Relaxed structures from a DFT study of HfCp2Cl2 adsorbed on bare monoclinic WO3(001)

They can include metastable forms and reference structures, such as a clean host or a free molecule. Learned potentials proposed many of the starting structures, and made any amorphous part.

A slab (C10Cl2H10HfO96W32), relaxed in r2SCAN+rVV10 with the first 64 atoms held:
151
Lattice="10.4162 0 0 -0.0416 10.4161 0 0 0 37" pbc="T T F"
O 4.424 1.112 5
O 9.318 1.441 5.007
O 9.612 6.32 5
O 4.089 6.649 5.007
W 4.149 1.048 6.661
W 9.277 1.123 6.662
O 8.126 4.812 6.746
O 2.88 4.854 6.699
W 4.048 6.331 6.662
W 9.336 6.256 6.661
O 2.897 10.02 6.746
O 8.067 10.062 6.699
O 2.665 2.281 6.782
O 5.561 5.127 6.781
O 7.852 7.489 6.782
O 0.332 10.335 6.781
O 7.856 2.3 7.171
O 0.109 2.528 7.24
O 5.28 2.561 7.194
O 0.368 5.108 7.168
O 2.628 7.508 7.171
O 5.297 7.737 7.24
O 0.051 7.769 7.194
O 5.555 10.316 7.168
W 1.564 3.659 7.407
W 6.673 3.763 7.408
W 6.751 8.867 7.407
W 1.444 8.971 7.408
O 9.296 0.739 8.964
O 3.805 1.02 8.976
O 4.067 5.947 8.964
O 8.992 6.228 8.976
O 1.916 3.687 9.095
O 6.723 4.072 9.104
O 7.103 8.895 9.095
O 1.494 9.28 9.104
W 4.215 0.994 10.665
W 9.344 1.102 10.664
O 0.459 2.131 10.727
O 5.624 2.179 10.667
O 8.207 2.538 10.728
O 0.05 4.708 10.725
W 9.402 6.202 10.665
W 4.115 6.31 10.664
O 5.646 7.339 10.727
O 0.395 7.387 10.667
O 2.978 7.746 10.728
O 5.237 9.916 10.725
O 3.039 2.491 11.233
O 5.211 4.751 11.222
O 2.626 5.152 11.223
O 8.226 7.699 11.233
O -0.018 9.959 11.222
O 7.813 10.36 11.223
W 1.601 3.622 11.293
W 6.707 3.693 11.293
O 7.883 5.107 11.284
W 6.788 8.83 11.293
W 1.478 8.902 11.293
O 2.654 10.315 11.284
O 4.554 1.029 12.857
O 9.432 1.367 12.868
O 9.741 6.237 12.857
O 4.203 6.575 12.868
O 6.748 3.249 12.976
O 1.197 3.592 12.986
O 1.513 8.455 12.975
O 6.393 8.795 12.989
W 9.473 0.915 14.548
W 4.146 0.994 14.547
O 3.066 4.717 14.547
W 4.243 6.121 14.548
O 2.716 2.135 14.59
O 8.329 4.676 14.633
O 5.749 5.081 14.605
W 9.348 6.201 14.56
O 7.918 7.341 14.634
O 3.094 9.877 14.599
O 8.25 9.928 14.554
O 0.517 10.288 14.605
O 7.974 2.081 15.123
O 5.296 2.491 15.11
O 0.492 5.128 15.117
O 2.749 7.29 15.125
O 0.076 7.701 15.124
O 5.667 10.334 15.112
O 0.133 2.44 15.184
W 6.828 3.507 15.172
W 1.539 3.621 15.175
O 5.325 7.646 15.181
W 1.605 8.718 15.175
W 6.723 8.834 15.175
O 9.483 0.511 16.729
O 3.802 0.947 16.711
O 4.243 5.72 16.722
O 9.077 6.144 16.805
O 1.965 3.599 16.86
O 6.863 3.877 16.871
O 7.128 8.831 16.868
O 1.66 9.112 16.869
W 9.536 0.838 18.423
W 4.175 0.984 18.396
W 4.296 6.037 18.418
O 5.662 2.072 18.542
W 9.392 6.192 18.511
O 0.504 2.039 18.637
O 8.348 2.319 18.627
O 0.45 7.315 18.574
O 5.671 7.252 18.634
O 3.116 7.536 18.627
O 5.329 9.929 18.624
O 0.159 4.694 18.663
O 3.118 2.365 19.039
O 8.257 7.591 19.012
W 6.92 3.465 19.129
O 5.369 4.67 19.059
O 2.809 5.042 19.098
O 8.017 4.969 19.096
W 1.71 8.688 19.142
W 6.779 8.812 19.132
O 0.154 9.889 19.082
O 2.835 10.206 19.118
O 7.999 10.249 19.102
W 1.603 3.592 19.169
O 6.872 3.115 20.785
O 1.345 3.49 20.832
O 1.714 8.382 20.804
O 6.476 8.735 20.8
Cl 9.851 6.165 21.288
H 6.756 5.942 21.4
H 9.692 9.199 21.422
C 6.851 5.922 22.476
C 9.569 9.139 22.493
H 7.927 4.005 22.836
H 7.422 9.625 22.766
H 5.92 7.84 23.081
C 7.473 4.897 23.236
H 1.176 8.52 23.177
C 8.367 9.345 23.201
C 6.427 6.932 23.362
C 0.161 8.786 23.423
Hf 8.907 6.931 23.451
C 7.416 5.271 24.592
C 8.632 9.124 24.579
C 6.795 6.539 24.677
C 9.999 8.795 24.711
Cl 0.077 5.703 24.751
H 7.83 4.714 25.417
H 7.92 9.222 25.384
H 6.593 7.087 25.584
H 0.087 8.542 25.63

A slab (C10Cl2H10HfO96W32), relaxed in r2SCAN+rVV10 with the first 64 atoms held:
151
Lattice="10.4162 0 0 -0.0416 10.4161 0 0 0 37" pbc="T T F"
O 4.424 1.112 5
O 9.318 1.441 5.007
O 9.612 6.32 5
O 4.089 6.649 5.007
W 4.149 1.048 6.661
W 9.277 1.123 6.662
O 8.126 4.812 6.746
O 2.88 4.854 6.699
W 4.048 6.331 6.662
W 9.336 6.256 6.661
O 2.897 10.02 6.746
O 8.067 10.062 6.699
O 2.665 2.281 6.782
O 5.561 5.127 6.781
O 7.852 7.489 6.782
O 0.332 10.335 6.781
O 7.856 2.3 7.171
O 0.109 2.528 7.24
O 5.28 2.561 7.194
O 0.368 5.108 7.168
O 2.628 7.508 7.171
O 5.297 7.737 7.24
O 0.051 7.769 7.194
O 5.555 10.316 7.168
W 1.564 3.659 7.407
W 6.673 3.763 7.408
W 6.751 8.867 7.407
W 1.444 8.971 7.408
O 9.296 0.739 8.964
O 3.805 1.02 8.976
O 4.067 5.947 8.964
O 8.992 6.228 8.976
O 1.916 3.687 9.095
O 6.723 4.072 9.104
O 7.103 8.895 9.095
O 1.494 9.28 9.104
W 4.215 0.994 10.665
W 9.344 1.102 10.664
O 0.459 2.131 10.727
O 5.624 2.179 10.667
O 8.207 2.538 10.728
O 0.05 4.708 10.725
W 9.402 6.202 10.665
W 4.115 6.31 10.664
O 5.646 7.339 10.727
O 0.395 7.387 10.667
O 2.978 7.746 10.728
O 5.237 9.916 10.725
O 3.039 2.491 11.233
O 5.211 4.751 11.222
O 2.626 5.152 11.223
O 8.226 7.699 11.233
O -0.018 9.959 11.222
O 7.813 10.36 11.223
W 1.601 3.622 11.293
W 6.707 3.693 11.293
O 7.883 5.107 11.284
W 6.788 8.83 11.293
W 1.478 8.902 11.293
O 2.654 10.315 11.284
O 4.554 1.029 12.857
O 9.432 1.367 12.868
O 9.741 6.237 12.857
O 4.203 6.575 12.868
O 6.734 3.256 12.977
O 1.202 3.59 12.991
O 1.499 8.467 12.977
O 6.381 8.8 12.986
W 4.143 0.986 14.547
O 3.068 4.709 14.536
W 4.224 6.132 14.549
W 9.328 6.205 14.547
W 9.447 0.925 14.565
O 2.716 2.13 14.61
O 8.318 4.679 14.617
O 5.738 5.091 14.62
O 7.899 7.343 14.591
O 3.086 9.876 14.6
O 8.244 9.931 14.551
O 0.502 10.3 14.663
O 7.963 2.101 15.106
O 5.288 2.492 15.118
O 0.49 5.132 15.106
O 2.725 7.281 15.084
O 0.057 7.705 15.123
O 5.669 10.336 15.115
O 0.138 2.456 15.189
W 6.804 3.522 15.175
W 1.534 3.631 15.161
O 5.306 7.653 15.18
W 1.587 8.721 15.177
W 6.715 8.828 15.17
O 3.837 0.912 16.721
O 4.188 5.754 16.735
O 9.023 6.157 16.726
O 9.389 0.596 16.764
O 1.978 3.644 16.861
O 6.843 3.902 16.872
O 7.138 8.787 16.854
O 1.697 9.044 16.88
W 4.203 0.928 18.406
O 0.546 2.052 18.422
W 4.281 6.057 18.434
W 9.371 6.162 18.416
W 9.52 0.884 18.485
O 5.657 2.053 18.604
O 8.31 2.374 18.592
O 0.127 4.682 18.621
O 0.44 7.243 18.632
O 5.677 7.232 18.615
O 5.317 9.881 18.628
O 3.101 7.512 18.741
O 0.157 9.844 18.926
O 3.119 2.344 19.007
W 1.615 3.546 19.023
O 8.298 7.558 19.047
O 7.959 10.227 19.04
W 6.9 3.479 19.147
O 5.341 4.67 19.069
O 2.784 5.009 19.12
O 8.032 4.999 19.12
O 2.821 10.189 19.14
W 1.659 8.696 19.175
W 6.813 8.781 19.154
O 1.233 3.316 20.695
O 6.889 3.18 20.81
O 1.578 8.45 20.846
O 6.512 8.711 20.814
Cl 9.655 1.285 21.08
H 2.63 0.917 21.192
H 9.266 4.731 21.153
H 1.3 5.704 21.794
H 3.622 3.335 21.872
C 9.713 4.764 22.135
C 2.641 1.35 22.18
C 3.138 2.632 22.535
C 0.59 5.248 22.469
Hf 0.642 2.745 22.795
C 2.088 0.759 23.329
C 9.117 4.256 23.302
H 8.158 3.768 23.358
H 1.54 10.224 23.368
C 2.899 2.818 23.914
C 0.78 5.04 23.851
Cl 9.6 1.361 24.223
C 2.237 1.671 24.404
C 10.042 4.41 24.365
H 1.649 5.335 24.416
H 3.194 3.674 24.497
H 1.889 1.517 25.412
H 9.888 4.092 25.383

A slab (C10Cl2H10HfO96W32), relaxed in r2SCAN+rVV10 with the first 64 atoms held:
151
Lattice="10.4162 0 0 -0.0416 10.4161 0 0 0 37" pbc="T T F"
O 4.424 1.112 5
O 9.318 1.441 5.007
O 9.612 6.32 5
O 4.089 6.649 5.007
W 4.149 1.048 6.661
W 9.277 1.123 6.662
O 8.126 4.812 6.746
O 2.88 4.854 6.699
W 4.048 6.331 6.662
W 9.336 6.256 6.661
O 2.897 10.02 6.746
O 8.067 10.062 6.699
O 2.665 2.281 6.782
O 5.561 5.127 6.781
O 7.852 7.489 6.782
O 0.332 10.335 6.781
O 7.856 2.3 7.171
O 0.109 2.528 7.24
O 5.28 2.561 7.194
O 0.368 5.108 7.168
O 2.628 7.508 7.171
O 5.297 7.737 7.24
O 0.051 7.769 7.194
O 5.555 10.316 7.168
W 1.564 3.659 7.407
W 6.673 3.763 7.408
W 6.751 8.867 7.407
W 1.444 8.971 7.408
O 9.296 0.739 8.964
O 3.805 1.02 8.976
O 4.067 5.947 8.964
O 8.992 6.228 8.976
O 1.916 3.687 9.095
O 6.723 4.072 9.104
O 7.103 8.895 9.095
O 1.494 9.28 9.104
W 4.215 0.994 10.665
W 9.344 1.102 10.664
O 0.459 2.131 10.727
O 5.624 2.179 10.667
O 8.207 2.538 10.728
O 0.05 4.708 10.725
W 9.402 6.202 10.665
W 4.115 6.31 10.664
O 5.646 7.339 10.727
O 0.395 7.387 10.667
O 2.978 7.746 10.728
O 5.237 9.916 10.725
O 3.039 2.491 11.233
O 5.211 4.751 11.222
O 2.626 5.152 11.223
O 8.226 7.699 11.233
O -0.018 9.959 11.222
O 7.813 10.36 11.223
W 1.601 3.622 11.293
W 6.707 3.693 11.293
O 7.883 5.107 11.284
W 6.788 8.83 11.293
W 1.478 8.902 11.293
O 2.654 10.315 11.284
O 4.554 1.029 12.857
O 9.432 1.367 12.868
O 9.741 6.237 12.857
O 4.203 6.575 12.868
O 6.741 3.247 12.975
O 1.194 3.595 12.986
O 1.507 8.464 12.978
O 6.387 8.808 12.988
W 4.14 0.997 14.548
O 3.058 4.719 14.536
W 4.239 6.123 14.546
W 9.327 6.205 14.548
W 9.466 0.929 14.559
O 2.714 2.137 14.594
O 8.318 4.675 14.61
O 5.744 5.08 14.599
O 7.904 7.35 14.59
O 3.087 9.883 14.61
O 8.248 9.938 14.577
O 0.506 10.293 14.639
O 7.968 2.09 15.121
O 5.292 2.492 15.121
O 0.478 5.133 15.125
O 2.737 7.288 15.111
O 0.064 7.702 15.125
O 5.659 10.335 15.129
O 0.131 2.451 15.179
W 6.819 3.513 15.178
W 1.534 3.635 15.171
O 5.315 7.648 15.172
W 1.595 8.715 15.175
W 6.716 8.837 15.172
O 3.801 0.959 16.738
O 4.238 5.71 16.7
O 8.981 6.157 16.731
O 9.461 0.591 16.794
O 1.969 3.61 16.856
O 6.868 3.894 16.874
O 7.131 8.788 16.86
O 1.669 9.082 16.876
W 4.172 0.985 18.423
W 4.294 6.034 18.395
W 9.355 6.187 18.415
W 9.529 0.852 18.508
O 0.515 2.062 18.622
O 5.643 2.078 18.588
O 0.131 4.709 18.633
O 5.677 7.244 18.601
O 0.429 7.266 18.557
O 3.119 7.532 18.613
O 5.308 9.916 18.629
O 8.313 2.333 18.656
O 5.369 4.682 19.048
O 0.164 9.844 19.009
O 7.968 10.205 19.039
O 3.091 2.354 19.075
W 1.586 3.603 19.141
O 2.805 5.044 19.058
O 8.284 7.558 19.064
W 1.699 8.677 19.122
W 6.76 8.794 19.132
W 6.92 3.482 19.169
O 8.054 4.983 19.151
O 2.824 10.187 19.157
O 6.844 3.167 20.824
O 1.326 3.585 20.811
O 1.642 8.314 20.779
O 6.462 8.724 20.797
Cl 9.533 1.276 21.289
H 2.149 1.161 21.403
H 9.272 8.595 21.409
C 2.1 1.026 22.472
C 9.266 8.694 22.484
H 2.557 9.293 22.713
H 7.349 9.762 22.866
H 0.779 7.772 23.067
H 1.477 3.036 23.188
C 2.278 10.231 23.163
C 8.248 9.312 23.256
Hf 10.321 0.338 23.447
C 1.75 2.019 23.417
C 10.289 8.275 23.358
C 2.112 0.062 24.546
C 8.638 9.258 24.608
C 1.776 1.425 24.699
C 9.91 8.643 24.677
Cl 9.096 1.922 24.753
H 2.181 9.757 25.34
H 8.09 9.671 25.439
H 1.53 1.916 25.626
H 0.053 8.444 25.578

A slab (C10Cl2H10HfO96W32), relaxed in r2SCAN+rVV10 with the first 64 atoms held:
151
Lattice="10.4162 0 0 -0.0416 10.4161 0 0 0 37" pbc="T T F"
O 4.424 1.112 5
O 9.318 1.441 5.007
O 9.612 6.32 5
O 4.089 6.649 5.007
W 4.149 1.048 6.661
W 9.277 1.123 6.662
O 8.126 4.812 6.746
O 2.88 4.854 6.699
W 4.048 6.331 6.662
W 9.336 6.256 6.661
O 2.897 10.02 6.746
O 8.067 10.062 6.699
O 2.665 2.281 6.782
O 5.561 5.127 6.781
O 7.852 7.489 6.782
O 0.332 10.335 6.781
O 7.856 2.3 7.171
O 0.109 2.528 7.24
O 5.28 2.561 7.194
O 0.368 5.108 7.168
O 2.628 7.508 7.171
O 5.297 7.737 7.24
O 0.051 7.769 7.194
O 5.555 10.316 7.168
W 1.564 3.659 7.407
W 6.673 3.763 7.408
W 6.751 8.867 7.407
W 1.444 8.971 7.408
O 9.296 0.739 8.964
O 3.805 1.02 8.976
O 4.067 5.947 8.964
O 8.992 6.228 8.976
O 1.916 3.687 9.095
O 6.723 4.072 9.104
O 7.103 8.895 9.095
O 1.494 9.28 9.104
W 4.215 0.994 10.665
W 9.344 1.102 10.664
O 0.459 2.131 10.727
O 5.624 2.179 10.667
O 8.207 2.538 10.728
O 0.05 4.708 10.725
W 9.402 6.202 10.665
W 4.115 6.31 10.664
O 5.646 7.339 10.727
O 0.395 7.387 10.667
O 2.978 7.746 10.728
O 5.237 9.916 10.725
O 3.039 2.491 11.233
O 5.211 4.751 11.222
O 2.626 5.152 11.223
O 8.226 7.699 11.233
O -0.018 9.959 11.222
O 7.813 10.36 11.223
W 1.601 3.622 11.293
W 6.707 3.693 11.293
O 7.883 5.107 11.284
W 6.788 8.83 11.293
W 1.478 8.902 11.293
O 2.654 10.315 11.284
O 4.554 1.029 12.857
O 9.432 1.367 12.868
O 9.741 6.237 12.857
O 4.203 6.575 12.868
O 6.745 3.254 12.977
O 1.196 3.595 12.987
O 1.511 8.456 12.975
O 6.387 8.797 12.988
W 9.468 0.913 14.547
W 4.143 0.995 14.547
W 4.237 6.125 14.549
O 8.245 9.928 14.543
O 2.714 2.136 14.583
O 3.063 4.72 14.551
O 8.325 4.679 14.638
O 5.742 5.082 14.619
W 9.344 6.205 14.558
O 7.913 7.341 14.619
O 3.091 9.877 14.603
O 0.515 10.287 14.609
O 7.972 2.082 15.118
O 5.294 2.49 15.11
O 0.486 5.127 15.124
O 2.743 7.291 15.12
O 0.072 7.702 15.124
O 5.664 10.334 15.121
O 0.133 2.438 15.184
W 6.825 3.508 15.174
W 1.535 3.622 15.172
O 5.32 7.648 15.18
W 1.602 8.721 15.181
W 6.72 8.834 15.173
O 9.466 0.501 16.711
O 3.789 0.951 16.71
O 4.224 5.748 16.742
O 9.056 6.17 16.8
O 1.973 3.594 16.856
O 6.859 3.868 16.875
O 7.139 8.814 16.862
O 1.662 9.099 16.878
W 9.522 0.839 18.403
W 4.17 0.973 18.393
W 4.287 6.04 18.442
W 9.381 6.191 18.502
O 0.498 2.038 18.593
O 5.655 2.062 18.556
O 8.34 2.314 18.621
O 0.162 4.693 18.614
O 0.438 7.318 18.59
O 5.322 9.916 18.583
O 5.663 7.25 18.657
O 3.1 7.526 18.696
O 3.107 2.354 19.035
W 6.909 3.466 19.135
W 1.593 3.581 19.138
O 5.364 4.66 19.055
O 2.803 5.025 19.107
O 8.023 4.955 19.089
O 8.249 7.575 19.053
W 6.77 8.811 19.135
O 0.148 9.901 19.073
O 2.836 10.196 19.135
O 7.997 10.242 19.075
W 1.689 8.693 19.174
O 6.881 3.103 20.789
O 1.306 3.462 20.803
O 1.647 8.417 20.842
O 6.458 8.825 20.798
Cl 9.954 6.04 21.24
H 8.961 8.979 21.695
Cl 6.457 6.039 22.349
C 8.939 8.705 22.738
H 0.077 3.74 22.846
H 7.859 3.248 22.854
H 0.663 8.259 23.151
H 6.786 8.819 23.23
Hf 8.634 6.272 23.293
C 10.065 8.317 23.514
C 8.408 3.786 23.612
C 9.791 4.053 23.604
C 7.794 8.622 23.551
C 10.09 4.87 24.721
C 7.848 4.412 24.753
C 9.608 7.992 24.805
C 8.195 8.148 24.825
H 6.803 4.409 25.022
H 0.65 5.249 24.984
C 8.884 5.075 25.444
H 10.222 7.662 25.628
H 7.547 7.976 25.671
H 8.778 5.64 26.357

A slab (C10Cl2H10HfO96W32), relaxed in r2SCAN+rVV10 with the first 64 atoms held:
151
Lattice="10.4162 0 0 -0.0416 10.4161 0 0 0 37" pbc="T T F"
O 4.424 1.112 5
O 9.318 1.441 5.007
O 9.612 6.32 5
O 4.089 6.649 5.007
W 4.149 1.048 6.661
W 9.277 1.123 6.662
O 8.126 4.812 6.746
O 2.88 4.854 6.699
W 4.048 6.331 6.662
W 9.336 6.256 6.661
O 2.897 10.02 6.746
O 8.067 10.062 6.699
O 2.665 2.281 6.782
O 5.561 5.127 6.781
O 7.852 7.489 6.782
O 0.332 10.335 6.781
O 7.856 2.3 7.171
O 0.109 2.528 7.24
O 5.28 2.561 7.194
O 0.368 5.108 7.168
O 2.628 7.508 7.171
O 5.297 7.737 7.24
O 0.051 7.769 7.194
O 5.555 10.316 7.168
W 1.564 3.659 7.407
W 6.673 3.763 7.408
W 6.751 8.867 7.407
W 1.444 8.971 7.408
O 9.296 0.739 8.964
O 3.805 1.02 8.976
O 4.067 5.947 8.964
O 8.992 6.228 8.976
O 1.916 3.687 9.095
O 6.723 4.072 9.104
O 7.103 8.895 9.095
O 1.494 9.28 9.104
W 4.215 0.994 10.665
W 9.344 1.102 10.664
O 0.459 2.131 10.727
O 5.624 2.179 10.667
O 8.207 2.538 10.728
O 0.05 4.708 10.725
W 9.402 6.202 10.665
W 4.115 6.31 10.664
O 5.646 7.339 10.727
O 0.395 7.387 10.667
O 2.978 7.746 10.728
O 5.237 9.916 10.725
O 3.039 2.491 11.233
O 5.211 4.751 11.222
O 2.626 5.152 11.223
O 8.226 7.699 11.233
O -0.018 9.959 11.222
O 7.813 10.36 11.223
W 1.601 3.622 11.293
W 6.707 3.693 11.293
O 7.883 5.107 11.284
W 6.788 8.83 11.293
W 1.478 8.902 11.293
O 2.654 10.315 11.284
O 4.554 1.029 12.857
O 9.432 1.367 12.868
O 9.741 6.237 12.857
O 4.203 6.575 12.868
O 6.742 3.255 12.977
O 1.2 3.59 12.987
O 1.509 8.461 12.977
O 6.392 8.793 12.989
W 9.464 0.919 14.55
W 4.149 0.99 14.549
O 3.066 4.718 14.55
W 4.236 6.127 14.55
O 8.252 9.927 14.55
O 2.72 2.136 14.601
O 8.327 4.674 14.627
O 5.745 5.086 14.623
W 9.348 6.196 14.556
O 7.916 7.336 14.634
O 3.09 9.881 14.609
O 0.513 10.293 14.623
O 7.97 2.084 15.115
O 5.295 2.493 15.119
O 0.495 5.129 15.11
O 2.742 7.294 15.116
O 0.069 7.701 15.125
O 5.671 10.336 15.107
O 0.133 2.444 15.183
W 6.822 3.513 15.181
W 1.54 3.619 15.176
O 5.32 7.651 15.182
W 1.595 8.722 15.182
W 6.723 8.831 15.172
O 9.458 0.537 16.734
O 3.821 0.937 16.719
O 4.216 5.743 16.729
O 9.079 6.119 16.791
O 1.958 3.604 16.866
O 6.877 3.877 16.88
O 7.131 8.83 16.862
O 1.649 9.09 16.883
W 9.513 0.851 18.43
W 4.19 0.965 18.405
W 4.279 6.055 18.426
W 9.383 6.168 18.493
O 0.501 2.041 18.635
O 5.664 2.073 18.571
O 0.429 7.301 18.639
O 5.657 7.26 18.635
O 5.327 9.92 18.623
O 8.343 2.33 18.675
O 0.162 4.692 18.686
O 3.094 7.536 18.668
O 3.122 2.36 19.032
O 8.252 7.573 18.998
O 5.369 4.683 19.053
O 2.806 5.037 19.108
O 8.037 4.975 19.146
W 6.787 8.798 19.143
O 0.145 9.899 19.079
O 2.828 10.205 19.132
O 7.994 10.245 19.086
W 6.899 3.481 19.167
W 1.617 3.569 19.159
W 1.685 8.704 19.176
O 6.836 3.144 20.819
O 1.375 3.468 20.831
O 1.674 8.397 20.839
O 6.492 8.751 20.805
H 0.63 6.036 21.058
H 9.477 8.185 21.423
C 10.051 6.032 21.476
C 9.232 7.17 21.692
H 9.756 3.894 22.07
C 9.393 4.909 22.066
C 8.078 6.753 22.393
H 2.442 6.345 22.523
C 8.174 5.359 22.602
H 7.286 7.396 22.737
H 7.456 4.75 23.126
H 1.459 3.952 23.274
C 2.053 6.091 23.497
C 1.531 4.829 23.897
Hf 10.05 6.439 23.944
Cl 9.936 8.812 24.253
C 1.999 6.955 24.611
H 2.297 7.991 24.622
C 1.144 4.932 25.248
Cl 8.542 5.806 25.676
C 1.419 6.25 25.687
H 0.68 4.156 25.836
H 1.194 6.653 26.663

A slab (C10Cl2H10HfO96W32), relaxed in r2SCAN+rVV10 with the first 64 atoms held:
151
Lattice="10.4162 0 0 -0.0416 10.4161 0 0 0 37" pbc="T T F"
O 4.424 1.112 5
O 9.318 1.441 5.007
O 9.612 6.32 5
O 4.089 6.649 5.007
W 4.149 1.048 6.661
W 9.277 1.123 6.662
O 8.126 4.812 6.746
O 2.88 4.854 6.699
W 4.048 6.331 6.662
W 9.336 6.256 6.661
O 2.897 10.02 6.746
O 8.067 10.062 6.699
O 2.665 2.281 6.782
O 5.561 5.127 6.781
O 7.852 7.489 6.782
O 0.332 10.335 6.781
O 7.856 2.3 7.171
O 0.109 2.528 7.24
O 5.28 2.561 7.194
O 0.368 5.108 7.168
O 2.628 7.508 7.171
O 5.297 7.737 7.24
O 0.051 7.769 7.194
O 5.555 10.316 7.168
W 1.564 3.659 7.407
W 6.673 3.763 7.408
W 6.751 8.867 7.407
W 1.444 8.971 7.408
O 9.296 0.739 8.964
O 3.805 1.02 8.976
O 4.067 5.947 8.964
O 8.992 6.228 8.976
O 1.916 3.687 9.095
O 6.723 4.072 9.104
O 7.103 8.895 9.095
O 1.494 9.28 9.104
W 4.215 0.994 10.665
W 9.344 1.102 10.664
O 0.459 2.131 10.727
O 5.624 2.179 10.667
O 8.207 2.538 10.728
O 0.05 4.708 10.725
W 9.402 6.202 10.665
W 4.115 6.31 10.664
O 5.646 7.339 10.727
O 0.395 7.387 10.667
O 2.978 7.746 10.728
O 5.237 9.916 10.725
O 3.039 2.491 11.233
O 5.211 4.751 11.222
O 2.626 5.152 11.223
O 8.226 7.699 11.233
O -0.018 9.959 11.222
O 7.813 10.36 11.223
W 1.601 3.622 11.293
W 6.707 3.693 11.293
O 7.883 5.107 11.284
W 6.788 8.83 11.293
W 1.478 8.902 11.293
O 2.654 10.315 11.284
O 4.554 1.029 12.857
O 9.432 1.367 12.868
O 9.741 6.237 12.857
O 4.203 6.575 12.868
O 6.756 3.245 12.971
O 1.207 3.59 12.987
O 1.529 8.456 12.981
O 6.4 8.792 12.988
W 9.486 0.915 14.548
W 4.273 6.112 14.545
W 4.162 1 14.551
O 2.714 2.12 14.604
O 3.093 4.711 14.553
O 8.344 4.66 14.643
O 5.781 5.09 14.587
W 9.351 6.19 14.574
O 3.115 9.873 14.617
O 8.277 9.915 14.566
O 0.538 10.299 14.59
O 7.919 7.33 14.656
O 7.968 2.063 15.109
O 5.29 2.512 15.072
O 0.519 5.136 15.098
O 2.748 7.284 15.128
O 0.085 7.716 15.09
W 1.617 8.708 15.124
O 5.692 10.35 15.078
O 0.133 2.454 15.173
W 6.84 3.495 15.173
W 1.552 3.623 15.169
O 5.32 7.66 15.164
W 6.729 8.839 15.172
O 9.494 0.567 16.722
O 3.92 0.98 16.736
O 4.322 5.715 16.709
O 9.14 6.135 16.798
O 1.636 9.114 16.845
O 1.984 3.599 16.854
O 6.845 3.813 16.877
O 7.077 8.862 16.872
W 9.555 0.841 18.426
W 4.344 6.006 18.411
W 4.135 0.963 18.452
O 0.507 7.295 18.471
O 3.175 7.591 18.499
O 0.173 4.666 18.594
W 9.305 6.144 18.56
O 0.551 2.021 18.672
O 5.713 2.006 18.71
O 8.409 2.361 18.723
O 5.685 7.234 18.736
O 5.292 9.904 18.73
O 8.279 7.658 18.887
W 1.685 8.607 18.879
O 2.718 10.251 18.933
O 3.169 2.432 19.018
O 5.361 4.625 19.047
O 7.944 4.985 18.988
O 0.12 9.858 19.021
W 1.6 3.621 19.132
O 2.809 5.116 19.072
O 7.979 10.301 19.069
W 6.903 3.385 19.19
W 6.792 8.836 19.165
O 1.767 8.421 20.649
O 1.37 3.555 20.809
O 6.634 8.729 20.849
O 6.919 3.217 20.87
Cl 9.799 6.244 20.976
H 4.62 7.189 21.178
H 9.799 9.358 21.514
Cl 3.937 0.294 21.782
H 0.859 1.226 21.787
H 2.309 5.899 21.823
C 4.1 7.208 22.125
C 10.364 9.669 22.381
C 0.743 0.438 22.519
C 2.903 6.53 22.469
Hf 2.362 8.978 22.504
C 4.526 7.956 23.243
H 5.4 8.588 23.269
C 0.124 8.893 23.548
H 10.094 7.925 23.724
C 1.364 0.414 23.794
C 2.578 6.879 23.795
H 2.018 1.178 24.186
H 1.721 6.524 24.347
C 3.579 7.772 24.276
C 0.963 9.623 24.434
H 3.627 8.201 25.265
H 1.266 9.312 25.421
